Relaxed point defects in Zr2TiO6 (P42/mnm)

Each is one defect in a periodic cell, named by the atoms that it adds and removes. Nearby atoms may have rearranged, and its site needn't be the most stable one. Unless it was free, the lattice is the bulk crystal's, which may come from another functional.

Ir in place of one Ti atom (IrO48Ti7Zr16, charge -1), loosely relaxed in r2SCAN:
72
Lattice="-9.5525 0 0 0 -9.5525 0 -4.7763 -4.7763 9.4725" pbc="T T T"
O -8.098 -8.096 0.006
O -1.409 -6.179 0.002
Ti -4.776 -4.773 0.004
Ti 0 -4.775 0
O -3.369 -3.368 0.005
O -6.181 -1.407 0.004
Ti -4.775 0 0
Ir -0.004 -0.002 0
O -5.674 -8.637 1.498
O -8.64 -5.672 1.499
O -3.873 -5.682 1.493
O -5.682 -3.874 1.497
O -0.91 -3.873 1.498
O -3.874 -0.907 1.499
O -0.953 -8.604 1.571
Zr -7.161 -7.155 1.584
Zr -2.389 -7.166 1.592
Zr -7.166 -2.389 1.587
Zr -2.384 -2.379 1.583
O -8.606 -0.951 1.571
Zr -9.547 -9.55 3.131
O -11.031 -11.035 3.246
Zr -4.78 -9.551 3.153
O -8.066 -8.069 3.243
O -11.039 -6.24 3.25
Zr -9.555 -4.772 3.154
Zr -4.77 -4.775 3.162
O -3.296 -3.299 3.248
O -6.243 -11.036 3.251
O -3.312 -8.065 3.252
O -6.248 -6.251 3.255
O -8.068 -3.308 3.253
Ti -7.164 -11.938 4.736
Ti -2.386 -11.939 4.735
O -8.57 -10.533 4.74
O -3.796 -10.529 4.732
O -10.532 -8.571 4.737
O -5.753 -8.573 4.74
Ti -7.162 -7.161 4.738
Ti -2.391 -7.159 4.736
O -8.574 -5.754 4.732
O -3.793 -5.756 4.734
O -10.53 -3.797 4.741
O -5.757 -3.793 4.732
O -11.031 -11.027 6.22
O -6.259 -11.017 6.221
O -8.078 -8.074 6.217
O -3.287 -8.086 6.221
O -11.015 -6.263 6.22
O -6.262 -6.257 6.229
O -8.085 -3.289 6.223
O -3.295 -3.29 6.225
Zr -4.773 -9.555 6.319
Zr -9.558 -9.549 6.308
Zr -9.548 -4.777 6.319
Zr -4.781 -4.772 6.344
O -5.724 -13.372 7.902
Zr -11.942 -11.944 7.89
Zr -7.165 -11.934 7.885
Zr -11.939 -7.159 7.881
Zr -7.167 -7.168 7.891
O -13.375 -5.721 7.902
O -10.453 -13.418 7.974
O -13.417 -10.452 7.974
O -8.648 -10.451 7.977
O -5.689 -8.655 7.973
O -10.454 -8.646 7.98
O -8.656 -5.689 7.973
O -8.149 -12.917 9.469
O -10.959 -10.958 9.468
O -12.92 -8.146 9.47
O -6.233 -6.232 9.467

Ir in place of one Ti atom (IrO48Ti7Zr16, charge +3, atomic moments summing to 1.8 μB), relaxed in r2SCAN:
72
Lattice="-9.5525 0 0 0 -9.5525 0 -4.7763 -4.7763 9.4725" pbc="T T T"
Ti -4.776 -9.551 0
Ir 0.001 -9.551 0
O -8.208 -8.206 0
O -3.35 -8.146 0.001
O -6.185 -6.184 0
O -1.404 -6.2 0.001
Ti -4.776 -4.774 0
Ti 0 -4.775 0
O -3.366 -3.365 0
O -6.202 -1.403 -0.001
O -1.344 -1.343 0
O -0.897 -8.653 1.433
O -8.652 -0.899 1.426
O -5.702 -8.637 1.482
O -8.639 -5.693 1.486
O -3.874 -5.677 1.485
O -5.675 -3.875 1.491
O -0.914 -3.849 1.482
O -3.857 -0.912 1.485
Zr -7.114 -7.104 1.631
Zr -2.432 -7.119 1.584
Zr -7.119 -2.432 1.585
Zr -2.446 -2.437 1.631
Zr -4.773 -4.777 3.144
O -11.026 -11.03 3.222
O -6.271 -11.025 3.24
Zr -9.548 -9.553 3.23
Zr -4.782 -9.545 3.151
O -8.073 -8.077 3.221
O -3.288 -8.071 3.24
O -11.032 -6.262 3.24
Zr -9.558 -4.769 3.151
O -8.078 -3.28 3.24
O -6.245 -6.25 3.253
O -3.3 -3.306 3.252
Ti -11.939 -11.939 4.736
Ti -7.164 -11.939 4.736
O -8.584 -10.519 4.74
O -3.793 -10.537 4.729
O -10.521 -8.581 4.732
O -5.762 -8.568 4.743
Ti -7.163 -7.162 4.737
Ti -2.388 -7.162 4.736
O -8.566 -5.758 4.729
O -3.806 -5.744 4.74
O -10.535 -3.789 4.743
O -5.744 -3.806 4.732
O -11.028 -11.019 6.221
O -6.25 -11.046 6.233
O -8.083 -8.075 6.22
O -3.296 -8.064 6.232
O -11.04 -6.254 6.233
Zr -4.779 -4.77 6.243
O -8.057 -3.3 6.232
Zr -4.77 -9.557 6.321
Zr -9.555 -9.547 6.328
O -6.255 -6.248 6.251
Zr -9.546 -4.78 6.322
O -3.302 -3.295 6.251
Zr -11.882 -11.888 7.842
Zr -7.214 -7.221 7.842
Zr -7.21 -11.893 7.888
Zr -11.896 -7.207 7.888
O -10.47 -13.413 7.987
O -5.676 -13.426 8.046
O -13.414 -10.476 7.991
O -8.653 -10.45 7.981
O -10.454 -8.648 7.987
O -5.689 -8.632 7.987
O -13.431 -5.672 8.04
O -8.626 -5.689 7.991
O -12.924 -8.124 9.472

Ir in place of one Ti atom (IrO48Ti7Zr16, charge +2, atomic moments summing to 2.7 μB), loosely relaxed in r2SCAN:
72
Lattice="-9.5525 0 0 0 -9.5525 0 -4.7763 -4.7763 9.4725" pbc="T T T"
Ti -4.776 -9.551 0
Ir 0.001 -9.551 -0.001
O -8.181 -8.179 0.001
O -3.351 -8.147 0.001
O -6.186 -6.184 0
O -1.404 -6.199 0.001
Ti -4.776 -4.775 0
Ti 0 -4.775 0
O -3.366 -3.365 -0.001
O -8.148 -3.349 -0.001
O -6.201 -1.402 -0.001
O -1.371 -1.37 0
O -0.897 -8.653 1.457
O -5.689 -8.636 1.488
O -8.638 -5.686 1.488
O -3.873 -5.678 1.488
O -5.68 -3.871 1.489
O -0.914 -3.861 1.489
O -8.654 -0.897 1.457
O -3.864 -0.913 1.488
Zr -7.128 -7.122 1.62
Zr -2.427 -7.124 1.582
Zr -7.129 -2.422 1.581
Zr -2.427 -2.422 1.619
Zr -4.778 -4.773 3.142
O -11.027 -11.027 3.229
O -6.267 -11.028 3.241
Zr -9.553 -9.549 3.232
Zr -4.778 -9.549 3.151
O -8.076 -8.076 3.228
O -3.284 -8.075 3.24
O -11.029 -6.266 3.24
O -6.249 -6.25 3.25
Zr -9.554 -4.772 3.151
O -8.075 -3.283 3.24
O -3.301 -3.301 3.248
Ti -7.164 -11.939 4.736
Ti -2.387 -11.939 4.736
O -8.579 -10.524 4.739
O -3.793 -10.535 4.733
O -10.525 -8.578 4.743
O -5.759 -8.568 4.739
Ti -7.164 -7.163 4.737
Ti -2.388 -7.162 4.736
O -8.568 -5.758 4.733
O -3.803 -5.748 4.729
O -10.535 -3.791 4.739
O -5.748 -3.802 4.733
O -11.028 -11.024 6.225
O -6.253 -11.043 6.232
O -8.079 -8.076 6.224
O -3.299 -8.059 6.232
O -11.044 -6.251 6.232
O -6.252 -6.249 6.244
Zr -4.775 -4.776 6.242
O -8.06 -3.298 6.232
O -3.301 -3.298 6.244
Zr -9.551 -9.552 6.33
Zr -4.773 -9.553 6.321
Zr -9.549 -4.777 6.321
Zr -11.901 -11.903 7.854
Zr -7.2 -11.903 7.891
Zr -11.902 -7.202 7.891
Zr -7.2 -7.203 7.852
O -10.464 -13.412 7.984
O -5.674 -13.428 8.016
O -13.414 -10.464 7.984
O -8.649 -10.454 7.983
O -10.455 -8.647 7.984
O -5.69 -8.639 7.984
O -13.43 -5.672 8.016
O -8.639 -5.689 7.984

Ir in place of one Ti atom (IrO96Ti15Zr32, charge +1, atomic moments summing to 1.8 μB), relaxed in r2SCAN:
144
Lattice="0 9.5525 -9.4725 9.5525 0 -9.4725 -9.5525 0 -9.4725" pbc="T T T"
O -1.481 8.071 -25.174
O -0.978 5.756 -23.678
Ti -2.378 7.174 -23.66
O -3.795 8.574 -23.679
O 0.979 8.573 -23.658
O 1.484 6.248 -22.184
O -1.478 8.073 -22.181
O 3.305 8.068 -22.184
Zr -0.001 4.774 -22.096
Zr -4.778 9.551 -22.096
Zr -2.392 7.16 -20.523
Zr 2.391 7.161 -20.527
O 0.908 3.852 -20.436
O -0.912 5.678 -20.438
O 3.87 5.682 -20.437
O -3.873 8.641 -20.438
O 0.913 8.641 -20.43
O 5.7 8.644 -20.436
O -1.404 3.354 -18.945
Ti -0.001 4.774 -18.945
O -3.37 6.183 -18.945
O 1.412 6.177 -18.945
O -6.197 8.148 -18.945
O -1.411 8.141 -18.945
O 3.375 8.14 -18.945
Ti -4.778 9.551 -18.945
O -3.869 3.869 -17.452
O 0.908 3.853 -17.454
O -5.683 5.682 -17.452
O -0.912 5.678 -17.452
O 3.87 5.682 -17.453
O -3.873 8.641 -17.452
O 0.912 8.641 -17.46
O 5.7 8.645 -17.454
O -0.912 0.911 -17.416
Zr -2.401 2.401 -17.36
Zr -7.152 7.151 -17.36
Zr -2.392 7.161 -17.367
Zr 2.391 7.161 -17.363
O -8.641 8.64 -17.416
Zr 2.417 2.417 -17.326
Zr 7.137 7.137 -17.326
Zr -4.776 4.776 -15.793
Zr -0.002 4.774 -15.794
Zr 4.777 4.776 -15.791
Zr -4.779 9.551 -15.794
Zr 0.001 0 -15.732
O -3.293 1.478 -15.697
O 1.482 1.481 -15.702
O -6.255 3.296 -15.702
O -1.478 3.292 -15.698
O 3.299 3.298 -15.7
O 1.484 6.249 -15.706
O -8.075 6.26 -15.697
O -3.297 6.256 -15.702
O 6.254 6.254 -15.701
O -6.26 8.074 -15.698
O -1.478 8.073 -15.709
O 3.304 8.068 -15.706
O -0.979 0.979 -14.185
O 3.795 0.978 -14.206
Ti -2.394 2.394 -14.203
Ti 2.379 2.378 -14.188
Ti 7.158 2.395 -14.214
O -3.8 3.8 -14.208
O 0.979 3.796 -14.206
O 5.753 3.8 -14.209
O -5.753 5.752 -14.208
O -0.979 5.756 -14.211
O 3.8 5.752 -14.209
Ti -7.158 7.157 -14.203
Ti -2.379 7.174 -14.23
Ti 2.394 7.158 -14.214
O -3.795 8.574 -14.212
O 0.979 8.573 -14.232
O -3.304 1.484 -12.711
O 1.478 1.479 -12.709
O 6.26 1.478 -12.72
O -6.254 3.298 -12.717
O -1.484 3.303 -12.711
O 3.297 3.296 -12.715
O 8.075 3.292 -12.72
O -3.298 6.254 -12.717
O 1.478 6.26 -12.72
O 6.255 6.256 -12.716
O -1.481 8.071 -12.716
O 3.293 8.074 -12.72
Zr 0 -0.001 -12.594
Zr 4.779 0.001 -12.623
Zr -4.776 4.776 -12.626
Zr 0.002 4.778 -12.623
Zr 4.776 4.777 -12.625
Zr -7.136 2.416 -11.092
Zr -2.391 2.391 -11.055
Zr 2.392 2.391 -11.05
Zr 7.151 2.401 -11.057
Zr -2.416 7.136 -11.092
Zr 2.401 7.152 -11.057
O -5.7 0.907 -10.964
O -0.912 0.912 -10.957
O 3.873 0.911 -10.965
O 8.641 0.912 -11.001
O -3.87 3.87 -10.964
O 0.912 3.874 -10.965
O 5.683 3.87 -10.966
O -0.908 5.699 -10.964
O 3.869 5.683 -10.965
O 0.912 8.641 -11.002
Ti 0 0 -9.472
Ti 4.778 0.001 -9.472
O -8.188 1.365 -9.472
O -3.375 1.412 -9.473
O 1.411 1.411 -9.472
O 6.197 1.404 -9.473
O -6.195 3.357 -9.473
O -1.412 3.375 -9.472
O 3.37 3.369 -9.473
Ti -4.776 4.776 -9.472
Ti 0.001 4.778 -9.472
Ti 4.776 4.776 -9.472
O -3.358 6.195 -9.472
O 1.404 6.198 -9.473
O -1.365 8.187 -9.473
O -5.7 0.908 -7.981
O -0.913 0.911 -7.987
O 3.873 0.911 -7.979
O -3.87 3.87 -7.981
O 0.912 3.874 -7.98
O -0.908 5.7 -7.981
Zr -2.391 2.39 -7.89
Zr 2.392 2.392 -7.894
Zr 0 0 -6.351
Zr 4.778 0.001 -6.321
Zr 0.001 4.778 -6.321
O -3.305 1.484 -6.234
O 1.478 1.479 -6.236
O -1.484 3.304 -6.234
O -0.979 0.979 -4.76
Ti 2.379 2.378 -4.757
O 3.795 0.978 -4.739
O 0.979 3.796 -4.739
Zr -0.001 0 -3.213
O 1.481 1.481 -3.244
Ir 0 0 0

Ir in place of one Ti atom (IrO96Ti15Zr32, atomic moments summing to 0.9 μB), loosely relaxed in r2SCAN:
144
Lattice="0 9.5525 -9.4725 9.5525 0 -9.4725 -9.5525 0 -9.4725" pbc="T T T"
O -1.482 8.07 -25.17
O -0.977 5.756 -23.68
Ti -2.384 7.168 -23.674
O -3.796 8.576 -23.681
O 0.981 8.572 -23.665
O 1.483 6.25 -22.183
O -1.48 8.073 -22.183
O 3.302 8.07 -22.183
Zr -0.001 4.774 -22.095
Zr -4.776 9.55 -22.095
Zr -2.389 7.162 -20.526
Zr 2.39 7.164 -20.526
O 0.91 3.862 -20.438
O -0.91 5.682 -20.438
O 3.869 5.685 -20.437
O -3.87 8.642 -20.437
O 0.911 8.642 -20.434
O 5.689 8.641 -20.438
O 1.407 1.407 -18.943
O -1.407 3.364 -18.944
Ti -0.003 4.771 -18.945
O -3.367 6.186 -18.944
O 1.408 6.182 -18.946
O 6.189 6.189 -18.943
O -6.188 8.146 -18.944
O -1.409 8.143 -18.945
O 3.371 8.144 -18.944
Ti -4.782 9.55 -18.945
O -3.872 3.872 -17.453
O 0.911 3.864 -17.45
O -5.682 5.681 -17.453
O -0.91 5.683 -17.453
O 3.867 5.683 -17.453
O -3.869 8.644 -17.452
O 0.91 8.642 -17.456
O 5.691 8.643 -17.451
O -0.932 0.929 -17.392
Zr -2.393 2.391 -17.358
Zr -7.161 7.16 -17.359
Zr -2.39 7.163 -17.364
Zr 2.388 7.163 -17.364
O -8.624 8.621 -17.393
Zr 2.401 2.402 -17.347
Zr 7.155 7.155 -17.347
Zr 0.002 0.001 -15.776
Zr -4.776 4.776 -15.795
Zr -0.003 4.775 -15.794
Zr 4.777 4.778 -15.794
Zr -4.779 9.552 -15.794
O -3.304 1.486 -15.693
O 1.483 1.483 -15.698
O -6.256 3.296 -15.703
O -1.486 3.303 -15.694
O 3.297 3.298 -15.696
O -8.068 6.25 -15.693
O -3.296 6.256 -15.703
O 1.482 6.251 -15.706
O 6.256 6.257 -15.697
O -6.25 8.068 -15.693
O -1.479 8.073 -15.707
O 3.302 8.07 -15.707
O -0.981 0.98 -14.193
O 3.795 0.977 -14.207
Ti -2.39 2.391 -14.204
Ti 2.385 2.385 -14.202
O -3.8 3.8 -14.205
O 0.977 3.796 -14.208
O 5.752 3.801 -14.211
O -5.752 5.752 -14.206
O -0.977 5.757 -14.209
O 3.8 5.753 -14.212
Ti -7.161 7.162 -14.204
Ti -2.385 7.168 -14.215
Ti 2.39 7.162 -14.214
O -3.796 8.576 -14.21
O 0.98 8.572 -14.224
O -3.302 1.482 -12.711
O 1.479 1.48 -12.711
O 6.25 1.485 -12.724
O -6.256 3.296 -12.72
O -1.482 3.302 -12.711
O 3.296 3.296 -12.714
O 8.068 3.303 -12.725
O 1.486 6.249 -12.724
O -3.298 6.255 -12.722
O 6.256 6.257 -12.715
O -1.483 8.069 -12.719
O 3.304 8.066 -12.724
Zr 0 0 -12.614
Zr 4.779 0.001 -12.623
Zr -4.777 4.775 -12.623
Zr 0.003 4.777 -12.623
Zr 4.775 4.777 -12.622
Zr -7.155 2.398 -11.07
Zr -2.389 2.389 -11.053
Zr 2.389 2.389 -11.054
Zr 7.16 2.394 -11.059
Zr -2.401 7.151 -11.07
Zr 2.392 7.161 -11.059
O -5.691 0.909 -10.967
O -0.91 0.91 -10.962
O 3.869 0.909 -10.965
O 8.623 0.932 -11.024
O -3.867 3.869 -10.964
O 0.91 3.869 -10.964
O 5.681 3.872 -10.965
O -0.911 5.689 -10.967
O 3.872 5.681 -10.965
O 0.931 8.624 -11.025
Ti 0 0 -9.472
Ti 4.782 0.003 -9.473
O -3.371 1.409 -9.473
O 1.409 1.409 -9.472
O 6.188 1.407 -9.473
O -6.189 3.363 -9.474
O -1.409 3.371 -9.472
O 3.367 3.367 -9.473
Ti -4.776 4.776 -9.472
Ti 0.003 4.782 -9.472
Ti 4.776 4.776 -9.472
O 1.406 6.188 -9.473
O -1.407 8.146 -9.475
O -5.689 0.912 -7.979
O -0.911 0.91 -7.983
O 3.869 0.91 -7.98
O -3.869 3.868 -7.98
O 0.91 3.87 -7.979
O -0.91 5.691 -7.979
Zr -2.39 2.389 -7.891
Zr 2.389 2.39 -7.891
Zr 0 0 -6.331
Zr 4.777 0.003 -6.322
Zr 0.001 4.779 -6.322
O -3.303 1.483 -6.234
O 1.48 1.48 -6.235
O -1.483 3.302 -6.234
O -0.981 0.98 -4.753
O 3.796 0.976 -4.736
Ti -2.391 2.391 -4.741
Ti 2.384 2.385 -4.743
O 0.977 3.796 -4.737
Zr -0.002 0 -3.168
O 1.482 1.482 -3.247
Ir 0 0 0
